Relaxed point defects in CsScHgTe3 (Cmcm)

Each is one defect in a periodic cell, named by the atoms that it adds and removes. Nearby atoms may have rearranged, and its site needn't be the most stable one. Unless it was free, the lattice is the bulk crystal's, which may come from another functional.

One Te vacancy (Cs8Hg8Sc8Te23, charge +2), relaxed in r2SCAN+rVV10:
47
Lattice="6.5231 8.3619 0 4.3487 0 11.4763 10.8718 -8.3619 0" pbc="T T T"
Sc 13.036 -0.013 0.031
Sc 17.373 -0.041 0.166
Te 8.704 -6.359 0.427
Te 2.232 1.961 0.41
Te 6.463 1.97 0.353
Te 10.839 2.005 0.368
Te 8.655 -1.116 2.813
Hg 10.888 0.778 2.84
Hg 6.758 0.927 2.833
Cs 10.854 -4.197 2.882
Te 13.055 -1.08 2.872
Te 17.425 -1.12 2.925
Hg 15.219 0.788 2.899
Hg 1.942 0.928 2.903
Cs 4.331 4.11 2.869
Cs 13.023 4.103 2.867
Cs 8.789 4.204 2.862
Te 6.466 1.963 5.317
Te 10.86 1.996 5.317
Te 13.115 -6.405 5.393
Te 15.252 2.004 5.367
Sc 8.712 -0.045 5.574
Sc 13.049 -0.007 5.708
Sc 17.367 -0.006 5.861
Te 6.451 -1.974 6.075
Te 10.855 -2.022 6.106
Te 15.209 -2.021 6.123
Te 8.767 6.392 6.099
Sc 4.354 0.072 6.176
Te 8.687 1.097 8.443
Cs 8.692 -4.163 8.576
Cs 13.027 -4.122 8.624
Cs 17.399 -4.102 8.597
Hg 6.521 -0.831 8.608
Hg 10.856 -0.842 8.59
Hg 15.21 -0.812 8.604
Hg 19.567 -0.83 8.634
Te 13.021 1.044 8.575
Te 17.403 1.051 8.647
Cs 10.893 4.229 8.647
Te 4.357 1.097 8.782
Sc 8.694 0.073 11.049
Te 10.795 -1.974 11.125
Te 15.219 -2.03 11.082
Te 19.578 -2.028 11.11
Te 13.114 6.389 11.141
Sc 13.067 -0.01 11.351

One Te vacancy (Cs8Hg8Sc8Te23, charge -2), loosely relaxed in r2SCAN+rVV10:
47
Lattice="6.5231 8.3619 0 4.3487 0 11.4763 10.8718 -8.3619 0" pbc="T T T"
Sc 10.898 -8.249 0.011
Sc 8.657 0.043 0.126
Sc 4.313 0.133 0.193
Te 8.64 -6.282 0.371
Te 2.085 2.084 0.422
Te 10.875 2.063 0.4
Te 6.552 1.989 0.569
Te 17.396 -0.999 2.828
Hg 2.816 0.146 2.791
Cs 4.351 4.087 2.85
Cs 10.884 -4.225 2.87
Cs 6.487 -4.107 2.897
Te 8.74 -1.015 2.908
Te 13.069 -1.046 2.865
Hg 5.864 0.015 2.939
Hg 10.895 0.824 2.887
Hg 15.238 0.837 2.852
Cs 8.694 4.175 2.87
Te 13.015 -6.363 5.213
Te 6.591 2.038 5.261
Te 15.208 2.051 5.348
Te 10.91 2.056 5.377
Sc 17.441 0.048 5.623
Sc 4.374 0.133 5.595
Sc 8.653 0.086 5.729
Sc 13.055 0.014 5.769
Te 8.743 6.373 6.025
Te 6.475 -1.971 6.115
Te 10.852 -1.966 6.14
Te 15.233 -1.988 6.086
Cs 13.052 -4.149 8.532
Hg 19.579 -0.813 8.535
Te 4.332 1.065 8.538
Cs 8.687 -4.093 8.612
Hg 6.517 -0.766 8.622
Hg 15.227 -0.829 8.595
Te 13.054 1.054 8.636
Te 17.389 1.058 8.577
Cs 6.55 4.185 8.597
Hg 10.864 -0.8 8.658
Te 8.71 1.058 8.676
Cs 10.885 4.211 8.729
Te 15.197 -1.989 11.1
Te 19.57 -1.954 11.064
Te 13.061 6.399 11.135
Te 10.821 -1.979 11.17
Sc 17.379 0.025 11.436

One Te vacancy (Cs8Hg8Sc8Te23, charge -1, atomic moments summing to 0.7 μB), relaxed in r2SCAN+rVV10:
47
Lattice="6.5231 8.3619 0 4.3487 0 11.4763 10.8718 -8.3619 0" pbc="T T T"
Sc 10.894 -8.267 0.062
Sc 8.638 0.034 0.058
Te 8.654 -6.296 0.398
Te 10.85 2.035 0.395
Te 2.122 2.07 0.446
Te 6.513 1.97 0.564
Hg 2.899 0.275 2.789
Cs 10.881 -4.206 2.874
Te 8.583 -1.013 2.877
Te 13.068 -1.029 2.864
Te 17.541 -0.987 2.859
Hg 5.771 0.105 2.93
Hg 10.819 0.766 2.873
Hg 15.311 0.793 2.864
Cs 4.369 4.138 2.853
Cs 8.681 4.123 2.876
Cs 12.996 4.187 2.882
Te 13.065 -6.379 5.204
Te 6.55 2.002 5.24
Te 15.23 2.036 5.347
Te 10.898 2.035 5.35
Sc 8.661 0.059 5.691
Sc 17.453 0.052 5.685
Sc 13.061 0.016 5.758
Sc 4.379 0.163 5.853
Te 6.467 -1.973 6.118
Te 10.848 -1.972 6.109
Te 15.247 -1.982 6.087
Te 8.771 6.386 6.056
Cs 13.051 -4.137 8.532
Cs 8.689 -4.122 8.599
Hg 6.518 -0.799 8.625
Hg 10.853 -0.809 8.621
Hg 15.228 -0.823 8.598
Hg 19.595 -0.817 8.57
Te 13.041 1.05 8.612
Te 4.348 1.097 8.64
Te 8.692 1.082 8.59
Te 17.405 1.058 8.593
Cs 6.546 4.217 8.596
Cs 10.886 4.202 8.743
Te 10.79 -1.974 11.133
Te 15.192 -1.988 11.103
Te 19.58 -1.954 11.092
Te 13.077 6.408 11.142
Sc 17.377 0.026 11.448
Sc 8.663 0.173 11.42

One Hg vacancy (Cs8Hg7Sc8Te24, charge -2), relaxed in r2SCAN+rVV10:
47
Lattice="6.5231 8.3619 0 4.3487 0 11.4763 10.8718 -8.3619 0" pbc="T T T"
Sc 17.377 -0.017 0.012
Sc 8.813 0.087 0.091
Sc 12.955 0.05 0.156
Te 8.716 -6.353 0.408
Te 2.168 2.017 0.38
Te 6.503 2.039 0.405
Te 10.899 1.994 0.51
Cs 10.852 -4.236 2.878
Cs 15.183 -4.162 2.86
Te 4.358 -1.063 2.865
Te 17.419 -1.061 2.861
Te 8.861 -0.968 2.857
Te 12.889 -0.988 2.882
Hg 6.626 0.715 2.856
Hg 15.127 0.693 2.875
Hg 2.199 0.817 2.866
Cs 8.755 4.035 2.862
Cs 13.053 4.117 2.875
Te 10.884 1.989 5.226
Te 6.514 2.019 5.324
Te 15.238 2.012 5.335
Te 13.062 -6.347 5.356
Sc 8.807 0.061 5.582
Sc 4.378 -0.01 5.714
Sc 12.932 0.061 5.656
Sc 17.366 0.009 5.78
Te 6.554 -1.992 6.096
Te 15.187 -1.995 6.109
Te 8.688 6.349 6.093
Te 10.841 -2.042 6.156
Cs 10.886 4.163 8.486
Cs 13.043 -4.116 8.623
Cs 17.398 -4.118 8.578
Hg 6.522 -0.845 8.597
Hg 10.85 -0.809 8.627
Hg 15.213 -0.791 8.605
Hg 19.574 -0.83 8.596
Te 4.351 1.049 8.603
Te 8.676 1.049 8.622
Te 13.036 1.036 8.613
Te 17.411 1.046 8.588
Cs 15.221 4.165 8.728
Te 10.92 -1.982 11.129
Te 15.242 -2.035 11.075
Te 19.555 -2.007 11.088
Te 13.045 6.34 11.097
Sc 8.732 0.009 11.427

One Sc vacancy (Cs8Hg8Sc7Te24, charge -3), relaxed in r2SCAN+rVV10:
47
Lattice="6.5231 8.3619 0 4.3487 0 11.4763 10.8718 -8.3619 0" pbc="T T T"
Sc 4.318 -0.007 0.024
Te 2.424 2.14 0.35
Te 8.406 -6.184 0.41
Te 6.581 2.001 0.375
Te 10.808 2.012 0.369
Hg 2.004 0.738 2.639
Cs 10.869 -4.308 2.7
Hg 15.38 0.711 2.654
Hg 6.532 0.76 2.836
Hg 10.911 0.812 2.849
Cs 8.709 4.161 2.833
Te 4.34 -1.051 2.864
Te 8.725 -1.078 2.879
Te 13.044 -1.074 2.905
Cs 4.385 4.133 2.9
Te 17.402 -1.165 3.048
Cs 12.992 4.175 2.972
Te 13.02 -6.362 5.219
Te 6.576 2.034 5.288
Te 15.233 1.962 5.258
Te 10.871 2.017 5.352
Sc 4.321 0.044 5.743
Sc 13.066 0.013 5.691
Sc 17.426 -0.044 5.722
Sc 8.681 -0.009 5.776
Te 10.874 -2.016 6.107
Te 6.513 -1.962 6.206
Te 15.169 -2.032 6.175
Te 8.726 6.36 6.245
Te 4.341 1.163 8.418
Cs 8.756 -4.178 8.486
Cs 13.034 -4.159 8.624
Cs 17.358 -4.132 8.562
Hg 10.832 -0.81 8.61
Hg 15.209 -0.759 8.627
Te 17.406 1.048 8.598
Te 8.703 1.077 8.556
Te 13.019 1.08 8.582
Hg 6.366 -0.709 8.809
Hg 19.74 -0.743 8.824
Cs 10.877 4.308 8.762
Te 19.32 -2.143 11.116
Te 10.938 -2.013 11.088
Te 15.166 -2.005 11.086
Te 13.341 6.184 11.051
Sc 17.428 0.007 11.442
Sc 13.049 -0.003 11.473

One interstitial Te atom (Cs8Hg8Sc8Te25, charge -2), loosely relaxed in r2SCAN+rVV10:
49
Lattice="6.5231 8.3619 0 4.3487 0 11.4763 10.8718 -8.3619 0" pbc="T T T"
Sc 4.264 -0.009 0.014
Sc 6.514 8.282 0.04
Te 12.225 2.765 0.066
Sc 12.958 0.028 0.247
Te 8.897 -6.336 0.424
Sc 8.692 -0.011 0.445
Te 2.12 2.02 0.444
Te 6.261 2.044 0.54
Hg 10.854 0.774 2.328
Hg 15.197 0.733 2.837
Cs 10.862 -4.216 2.924
Te 13.152 -1.245 2.892
Te 4.293 -1.121 2.907
Te 17.39 -1.137 2.862
Hg 2.142 0.752 2.901
Hg 6.489 0.736 2.966
Cs 4.325 4.063 3.042
Te 8.54 -1.226 3.065
Cs 8.59 4.111 3.144
Cs 13.027 4.101 3.277
Te 10.792 1.782 5.11
Te 15.28 1.898 5.306
Te 13.016 -6.425 5.389
Te 6.476 1.931 5.462
Sc 13 -0.138 5.604
Sc 4.283 -0.057 5.771
Sc 8.696 -0.084 5.78
Sc 17.365 -0.146 5.776
Te 10.832 -2.109 6.199
Te 8.707 6.24 6.217
Te 15.182 -2.108 6.25
Te 6.427 -2.026 6.273
Te 12.947 1.133 8.179
Cs 8.671 -4.112 8.419
Te 17.395 0.99 8.461
Te 4.247 1.059 8.627
Te 8.674 1.082 8.627
Cs 17.313 -4.131 8.714
Hg 19.51 -0.876 8.691
Hg 6.459 -0.706 8.7
Hg 10.925 -0.735 8.667
Hg 15.055 -0.609 8.698
Cs 12.929 -4.118 8.764
Cs 10.891 4.18 8.762
Te 15.163 -1.939 11.123
Te 13.037 6.37 11.138
Te 19.51 -2.032 11.17
Te 10.876 -1.86 11.166
Te 13.774 2.679 11.435

One interstitial Te atom (Cs8Hg8Sc8Te25, charge -1, atomic moments summing to 0.6 μB), loosely relaxed in r2SCAN+rVV10:
49
Lattice="6.5231 8.3619 0 4.3487 0 11.4763 10.8718 -8.3619 0" pbc="T T T"
Sc 4.232 -0.06 0.018
Sc 6.551 8.262 0.029
Sc 13.145 -0.063 0.105
Te 9.41 2.58 0.115
Te 12.246 2.626 0.239
Sc 8.522 -0.09 0.338
Te 8.931 -6.35 0.408
Te 2.127 1.996 0.438
Te 6.22 2.009 0.489
Hg 10.82 0.929 2.421
Te 13.045 -1.115 2.832
Cs 10.87 -4.221 2.922
Te 4.305 -1.134 2.911
Te 17.369 -1.118 2.866
Hg 2.153 0.744 2.904
Hg 15.194 0.765 2.855
Cs 15.146 -4.253 2.997
Te 8.612 -1.119 3.008
Hg 6.464 0.764 2.955
Cs 8.548 4.152 3.191
Cs 13.106 4.181 3.306
Te 10.815 1.857 5.15
Te 15.276 1.915 5.341
Te 13.026 -6.422 5.387
Te 6.461 1.949 5.449
Sc 13.006 -0.099 5.644
Sc 4.295 -0.059 5.768
Sc 17.377 -0.121 5.762
Sc 8.689 -0.046 5.806
Te 10.82 -2.088 6.184
Te 15.181 -2.1 6.187
Te 8.696 6.266 6.23
Te 6.471 -2.014 6.275
Te 12.942 1.115 8.258
Cs 8.682 -4.153 8.517
Te 17.382 0.98 8.488
Hg 15.056 -0.682 8.626
Te 4.271 1.046 8.634
Te 8.67 1.083 8.626
Cs 12.967 -4.129 8.704
Cs 17.297 -4.119 8.702
Hg 10.898 -0.751 8.659
Hg 19.517 -0.847 8.696
Hg 6.481 -0.728 8.72
Cs 10.887 4.179 8.675
Te 19.591 -2.102 11.145
Te 10.79 -1.984 11.12
Te 15.158 -1.858 11.122
Te 13.026 6.305 11.141

One interstitial Cs atom (Cs9Hg8Sc8Te24, charge +1), relaxed in r2SCAN+rVV10:
49
Lattice="6.5231 8.3619 0 4.3487 0 11.4763 10.8718 -8.3619 0" pbc="T T T"
Sc 10.853 -8.178 0.038
Sc 13.022 0.002 0.063
Te 6.341 1.803 0.1
Te 10.771 1.983 0.402
Te 2.208 2.087 0.443
Te 8.623 -6.286 0.484
Cs 8.072 4.385 1.385
Te 4.306 -1.062 2.728
Hg 6.561 0.854 2.674
Te 8.679 -1.08 2.801
Cs 13.074 4.099 2.832
Cs 10.86 -4.241 2.888
Cs 15.202 -4.163 2.896
Te 13.01 -1.075 2.896
Hg 15.201 0.744 2.917
Hg 2.221 0.917 2.925
Hg 10.792 0.873 2.907
Te 17.481 -0.995 2.973
Cs 9.438 4.306 4.436
Te 6.63 2.027 5.175
Te 13.158 -6.229 5.398
Sc 4.403 0.084 5.434
Te 15.232 2.004 5.387
Te 11.173 1.682 5.503
Sc 8.779 -0.111 5.661
Sc 13.251 -0.259 5.766
Sc 17.417 0.144 5.797
Te 6.469 -2.013 5.973
Te 10.886 -2.143 6.1
Te 15.451 -2.111 6.171
Te 8.769 6.772 6.521
Hg 6.222 -0.276 8.082
Te 8.699 1.11 8.451
Cs 15.085 4.246 8.518
Cs 10.86 4.276 8.522
Cs 12.958 -4.029 8.622
Hg 10.737 -0.889 8.564
Hg 15.246 -0.841 8.622
Te 13.01 0.921 8.605
Cs 17.556 -4.02 8.74
Te 17.271 1.187 8.716
Te 15.164 -6.868 8.828
Hg 19.604 -0.374 8.969
Te 6.395 -1.706 10.521
Te 10.747 -2.105 11.047
Te 15.239 -2.053 11.106
Te 19.637 -1.957 11.214
Sc 8.561 -0.054 11.314
Sc 12.999 -0.134 11.411

One interstitial Hg atom (Cs8Hg9Sc8Te24, charge +2), loosely relaxed in r2SCAN+rVV10:
49
Lattice="6.5231 8.3619 0 4.3487 0 11.4763 10.8718 -8.3619 0" pbc="T T T"
Sc 13.255 0.054 0.027
Sc 8.588 0.14 0.054
Sc 10.823 -8.27 0.187
Te 8.763 -6.206 0.4
Te 2.202 1.983 0.407
Te 6.428 2.044 0.415
Te 10.908 2.164 0.372
Hg 10.863 4.953 0.495
Te 4.344 -1.255 2.708
Cs 10.981 -4.177 2.839
Te 8.743 -0.956 2.809
Te 13.057 -0.913 2.85
Cs 15.15 -4.208 2.901
Te 17.384 -1.081 2.889
Hg 2.218 0.691 2.863
Hg 6.444 0.719 2.869
Hg 15.293 0.848 2.852
Hg 10.893 0.955 2.9
Cs 6.745 -4.236 3.084
Cs 8.486 4.071 3.128
Te 13.09 -6.424 5.323
Te 6.425 1.927 5.362
Te 15.307 1.988 5.354
Te 10.869 2.056 5.402
Sc 8.684 0.018 5.729
Sc 13.071 0.056 5.784
Sc 17.42 -0.001 5.852
Te 10.88 -1.979 6.005
Sc 4.308 -0.011 6.013
Te 6.477 -2.012 6.062
Te 15.216 -1.979 6.108
Te 8.68 6.332 6.179
Cs 8.691 -4.14 8.318
Cs 13.121 -4.13 8.477
Hg 6.559 -0.818 8.515
Hg 10.83 -0.753 8.453
Hg 15.212 -0.764 8.569
Hg 19.507 -0.792 8.643
Te 8.663 1.058 8.593
Te 13.005 1.092 8.631
Te 17.417 1.128 8.637
Cs 10.824 4.215 8.577
Cs 17.346 -4.1 8.676
Te 4.365 1.024 8.711
Te 11.009 -2.054 10.929
Te 12.908 6.292 10.991
Te 19.617 -1.985 11.137
Te 15.253 -1.718 11.145
Sc 8.661 -0.008 11.453

One interstitial Hg atom (Cs8Hg9Sc8Te24, charge +1, atomic moments summing to 0.7 μB), loosely relaxed in r2SCAN+rVV10:
49
Lattice="6.5231 8.3619 0 4.3487 0 11.4763 10.8718 -8.3619 0" pbc="T T T"
Sc 4.339 0.012 0.029
Sc 13.152 -0.026 0.02
Sc 8.686 0.055 0.03
Sc 10.8 -8.27 0.109
Te 8.682 -6.262 0.388
Te 2.184 2.016 0.38
Te 6.496 2.03 0.397
Te 10.911 1.954 0.352
Hg 10.851 4.894 0.579
Cs 10.919 -4.195 2.835
Te 4.337 -1.096 2.836
Te 8.709 -1.008 2.838
Cs 15.19 -4.215 2.879
Te 17.399 -1.052 2.868
Te 13.066 -0.991 2.864
Hg 2.184 0.803 2.868
Hg 6.487 0.8 2.886
Hg 15.269 0.837 2.855
Hg 10.883 0.856 2.906
Cs 8.529 4.097 3.103
Cs 13.212 4.115 3.084
Te 13.059 -6.349 5.347
Te 6.485 1.988 5.389
Te 10.88 2.036 5.389
Te 15.277 2.006 5.353
Sc 8.692 0.018 5.739
Sc 13.073 0.036 5.775
Sc 17.416 0.016 5.806
Sc 4.318 0.026 5.861
Te 10.882 -1.983 6.042
Te 6.494 -1.989 6.083
Te 15.226 -1.984 6.111
Te 8.686 6.361 6.156
Cs 8.709 -4.101 8.382
Cs 13.091 -4.108 8.532
Hg 6.519 -0.754 8.532
Hg 10.879 -0.719 8.484
Cs 17.375 -4.111 8.629
Hg 15.223 -0.785 8.596
Hg 19.535 -0.793 8.636
Te 4.325 1.075 8.636
Te 8.685 1.073 8.609
Te 13.061 1.109 8.611
Te 17.402 1.098 8.62
Cs 10.851 4.234 8.581
Te 10.985 -1.989 10.964
Te 12.901 6.387 11.015
Te 19.605 -2.014 11.116
Te 15.239 -1.936 11.102

One interstitial Sc atom (Cs8Hg8Sc9Te24, charge +3), loosely relaxed in r2SCAN+rVV10:
49
Lattice="6.5231 8.3619 0 4.3487 0 11.4763 10.8718 -8.3619 0" pbc="T T T"
Sc 17.27 0.07 0.162
Te 8.695 -6.247 0.41
Te 2.148 1.98 0.433
Te 6.505 2.059 0.443
Te 10.89 2.337 0.43
Sc 4.388 -3.121 0.591
Te 4.351 -1.303 2.705
Te 8.759 -0.952 2.77
Te 13.032 -0.937 2.824
Cs 10.952 -4.205 2.859
Cs 15.13 -4.225 2.907
Te 17.396 -1.126 2.862
Hg 2.179 0.693 2.893
Hg 6.457 0.729 2.891
Hg 15.311 0.799 2.851
Hg 10.911 0.947 2.902
Cs 6.81 -4.277 3.159
Cs 8.45 4.04 3.204
Te 13.078 -6.45 5.349
Te 6.4 1.893 5.385
Te 15.321 1.933 5.353
Te 10.867 2.04 5.412
Sc 8.684 -0.009 5.614
Sc 13.074 0.018 5.705
Sc 17.419 -0.05 5.842
Te 10.871 -1.996 6.011
Te 6.467 -2.006 6.065
Te 15.199 -2.01 6.11
Sc 4.277 -0.025 6.053
Te 8.688 6.306 6.188
Cs 8.711 -4.157 8.261
Hg 10.87 -0.69 8.406
Cs 13.091 -4.129 8.517
Hg 6.569 -0.72 8.468
Hg 15.225 -0.787 8.574
Te 8.692 1.108 8.591
Te 13.047 1.106 8.631
Te 17.404 1.101 8.645
Cs 10.853 4.233 8.625
Cs 17.33 -4.13 8.661
Hg 19.494 -0.831 8.652
Te 4.332 1.017 8.737
Te 10.965 -1.984 10.935
Te 12.998 6.321 10.968
Te 19.57 -2.011 11.143
Te 15.211 -1.832 11.122
Sc 8.703 0.216 11.362
Sc 13.126 0.208 11.449
Sc 17.51 0.027 11.459

One interstitial Sc atom (Cs8Hg8Sc9Te24, charge +2, atomic moments summing to 0.7 μB), loosely relaxed in r2SCAN+rVV10:
49
Lattice="6.5231 8.3619 0 4.3487 0 11.4763 10.8718 -8.3619 0" pbc="T T T"
Sc 13.141 0.078 -0.001
Sc 17.323 0.053 0.144
Te 8.724 -6.249 0.405
Te 2.181 1.953 0.393
Te 6.466 2.027 0.403
Te 10.879 2.335 0.405
Sc 4.388 -3.053 0.627
Cs 10.964 -4.199 2.843
Te 4.346 -1.283 2.778
Te 8.762 -0.944 2.797
Te 13.027 -0.929 2.842
Hg 15.303 0.799 2.843
Cs 15.133 -4.23 2.871
Te 17.395 -1.116 2.872
Hg 2.173 0.723 2.861
Hg 6.466 0.746 2.861
Hg 10.908 0.972 2.872
Cs 6.799 -4.247 3.154
Cs 8.447 4.04 3.158
Te 13.084 -6.439 5.336
Te 15.328 1.95 5.349
Te 6.398 1.91 5.369
Te 10.873 2.058 5.395
Sc 8.682 0.015 5.66
Sc 13.069 0.035 5.732
Sc 17.425 -0.039 5.833
Te 10.88 -1.971 6.042
Sc 4.29 -0.025 6.036
Te 6.481 -1.997 6.099
Te 15.205 -1.998 6.109
Te 8.686 6.305 6.179
Cs 8.712 -4.147 8.286
Cs 13.104 -4.129 8.519
Hg 6.567 -0.75 8.546
Hg 10.857 -0.707 8.483
Te 8.682 1.104 8.549
Hg 15.221 -0.779 8.58
Hg 19.498 -0.828 8.645
Te 13.045 1.112 8.617
Te 17.406 1.107 8.632
Cs 10.831 4.226 8.621
Cs 17.334 -4.126 8.677
Te 4.329 1.025 8.713
Te 11.072 -2.055 10.954
Te 12.893 6.241 10.989
Te 19.54 -1.978 11.143
Te 15.235 -1.817 11.125
Sc 8.699 -0.001 11.315
Sc 13.079 0.194 11.456

Te in place of one Cs atom (Cs7Hg8Sc8Te25, charge +1), relaxed in r2SCAN+rVV10:
48
Lattice="6.5231 8.3619 0 4.3487 0 11.4763 10.8718 -8.3619 0" pbc="T T T"
Sc 0.299 0.018 0.027
Sc 4.452 -0.013 0.047
Sc 8.621 -0.053 0.132
Te 10.882 1.937 0.324
Te 2.365 2.048 0.319
Te 6.592 2.033 0.359
Te 9.159 -6.175 0.725
Te 12.763 -1.232 2.837
Hg 10.709 0.834 2.841
Cs 12.961 4.149 2.824
Cs 8.722 4.151 2.843
Hg 12.84 -7.199 2.876
Te 10.214 -4.696 2.871
Cs 15.172 -4.127 2.873
Te 8.602 -1.058 2.868
Te 17.516 -1.031 2.898
Te 4.278 -0.949 2.874
Hg 14.996 0.341 2.858
Hg 6.484 0.841 2.86
Te 15.657 2.168 5.017
Te 10.897 1.997 5.323
Te 6.571 2.076 5.34
Te 13.223 -6.312 5.441
Sc 12.715 -0.213 5.747
Sc 4.46 0.015 5.714
Sc 17.684 0.021 5.731
Sc 8.621 0.034 5.772
Te 10.709 -2.151 6.081
Te 6.537 -2.03 6.122
Te 15.24 -1.726 6.067
Te 8.82 6.328 6.127
Te 12.984 1.035 8.42
Cs 17.39 -4.049 8.531
Cs 15.175 4.129 8.547
Cs 12.976 -4.198 8.604
Hg 6.522 -0.807 8.606
Hg 10.809 -0.841 8.553
Hg 19.608 -0.766 8.576
Te 8.692 1.071 8.585
Hg 15.1 -0.849 8.703
Te 17.353 0.986 8.697
Te 4.396 1.09 8.663
Cs 10.866 4.254 8.697
Te 10.894 -2.055 11.042
Te 15.078 -2.227 11.111
Te 13.177 6.312 11.082
Te 19.614 -1.768 11.161
Sc 17.08 -0.277 11.45

Te in place of one Cs atom (Cs7Hg8Sc8Te25, charge -1), loosely relaxed in r2SCAN+rVV10:
48
Lattice="6.5231 8.3619 0 4.3487 0 11.4763 10.8718 -8.3619 0" pbc="T T T"
Sc 4.363 -0.095 0.032
Sc 6.509 8.305 0.058
Te 8.734 -6.412 0.297
Te 10.92 2.025 0.31
Te 2.196 1.927 0.355
Te 6.571 1.923 0.397
Cs 6.605 -4.167 2.774
Cs 14.914 -4.186 2.897
Te 10.142 -3.326 2.866
Te 4.234 -1.134 2.851
Te 17.33 -1.113 2.87
Te 8.782 -0.926 2.863
Te 13.109 -0.941 2.867
Hg 1.947 0.891 2.875
Hg 6.127 0.89 2.881
Hg 11.023 0.972 2.853
Hg 15.241 0.954 2.855
Cs 8.643 4.057 2.852
Te 13.123 -6.444 5.389
Te 6.608 1.906 5.362
Te 15.323 2.016 5.379
Te 10.965 2.051 5.39
Sc 13.128 0.017 5.676
Sc 4.376 -0.113 5.779
Sc 17.394 -0.021 5.753
Sc 8.854 -0.027 5.918
Te 10.907 -2.087 5.973
Te 6.61 -2.066 6.098
Te 8.7 6.259 6.123
Te 15.237 -2.01 6.17
Hg 10.952 -0.837 8.451
Cs 13.085 -4.153 8.597
Cs 17.362 -4.179 8.631
Cs 8.791 -4.129 8.555
Hg 6.549 -0.862 8.587
Hg 19.551 -0.88 8.603
Te 4.358 0.969 8.588
Te 17.444 1.035 8.58
Te 13.129 1.09 8.582
Cs 10.91 4.194 8.612
Te 8.712 1.05 8.651
Hg 15.276 -0.902 8.77
Te 10.938 -2.008 11.019
Te 19.579 -2.091 11.088
Te 13.065 6.272 11.068
Te 15.213 -2.143 11.259
Sc 13.156 -0.028 11.266
Sc 17.402 -0.044 11.439

Te in place of one Cs atom (Cs7Hg8Sc8Te25, charge -3), loosely relaxed in r2SCAN+rVV10:
48
Lattice="6.5231 8.3619 0 4.3487 0 11.4763 10.8718 -8.3619 0" pbc="T T T"
Sc 6.48 8.288 0.033
Te 10.837 -2.262 0.092
Te 8.674 -6.452 0.252
Te 10.857 2.043 0.307
Te 6.45 2.066 0.344
Te 2.116 1.909 0.383
Cs 6.909 -4.122 2.757
Te 4.397 -1.078 2.837
Te 8.677 -0.82 2.839
Hg 10.983 0.97 2.844
Te 10.815 -3.761 2.879
Te 17.322 -1.134 2.896
Te 13.206 -0.775 2.882
Hg 2.106 0.742 2.887
Hg 6.498 0.97 2.877
Hg 15.453 1.103 2.857
Cs 8.679 4.126 2.874
Cs 14.769 -4.177 2.962
Te 13.016 -6.494 5.409
Te 6.484 1.997 5.443
Te 10.887 2.022 5.394
Te 15.203 1.917 5.455
Te 10.846 -2.301 5.574
Sc 4.347 -0.058 5.672
Sc 8.789 -0.077 5.724
Sc 12.967 -0.101 5.807
Sc 17.318 -0.078 5.778
Te 6.53 -2.065 6.093
Te 8.668 6.256 6.141
Te 15.171 -2.037 6.301
Hg 10.863 -0.884 8.152
Cs 8.76 -4.122 8.5
Cs 13.02 -4.143 8.618
Hg 19.522 -0.875 8.627
Hg 6.542 -0.845 8.583
Te 4.322 0.957 8.613
Te 17.385 1 8.607
Te 8.649 1.064 8.619
Te 13.051 1.089 8.611
Cs 10.865 4.198 8.602
Cs 17.303 -4.164 8.727
Hg 15.163 -0.933 9.005
Te 10.87 -1.941 10.899
Te 19.535 -2.114 11.107
Te 13.047 6.282 11.07
Sc 8.709 0.011 11.421
Sc 13.074 -0.03 11.417
Sc 17.293 -0.104 11.471

Te in place of one Hg atom (Cs8Hg7Sc8Te25, charge +2), relaxed in r2SCAN+rVV10:
48
Lattice="6.5231 8.3619 0 4.3487 0 11.4763 10.8718 -8.3619 0" pbc="T T T"
Sc 4.313 -0.011 0.076
Te 8.704 -6.325 0.319
Te 6.503 2.014 0.331
Te 2.165 2.011 0.399
Te 10.846 1.961 0.378
Te 8.475 -1.016 2.829
Cs 10.944 -4.098 2.865
Te 4.377 -1.083 2.866
Te 17.369 -1.084 2.855
Te 13.311 -0.955 2.897
Te 10.877 0.516 2.867
Hg 2.171 0.757 2.866
Hg 6.308 1.025 2.876
Hg 15.515 1.081 2.851
Cs 4.302 4.117 2.873
Cs 13.049 4.057 2.866
Cs 8.671 4.164 2.87
Te 13.061 -6.357 5.338
Te 10.89 1.943 5.368
Te 6.543 2.016 5.407
Te 15.269 2.031 5.399
Sc 17.438 -0.011 5.658
Sc 4.334 0.004 5.772
Sc 8.607 -0.042 5.933
Sc 13.17 -0.047 5.859
Te 6.495 -2.047 6.107
Te 10.883 -1.999 6.082
Te 15.263 -2.035 6.14
Te 8.697 6.344 6.116
Cs 8.69 -4.111 8.571
Cs 13.068 -4.133 8.58
Cs 17.397 -4.147 8.639
Hg 6.5 -0.828 8.597
Hg 10.848 -0.838 8.586
Hg 15.245 -0.824 8.623
Hg 19.562 -0.826 8.602
Te 4.343 1.049 8.597
Te 8.685 1.059 8.614
Te 13.041 1.068 8.601
Te 17.401 1.078 8.601
Cs 10.857 4.248 8.624
Te 10.841 -2.047 11.069
Te 15.227 -1.999 11.116
Te 19.592 -2.035 11.094
Te 13.051 6.338 11.083
Sc 17.493 -0.028 11.282
Sc 12.938 -0.056 11.351
Sc 4.37 0.009 11.431
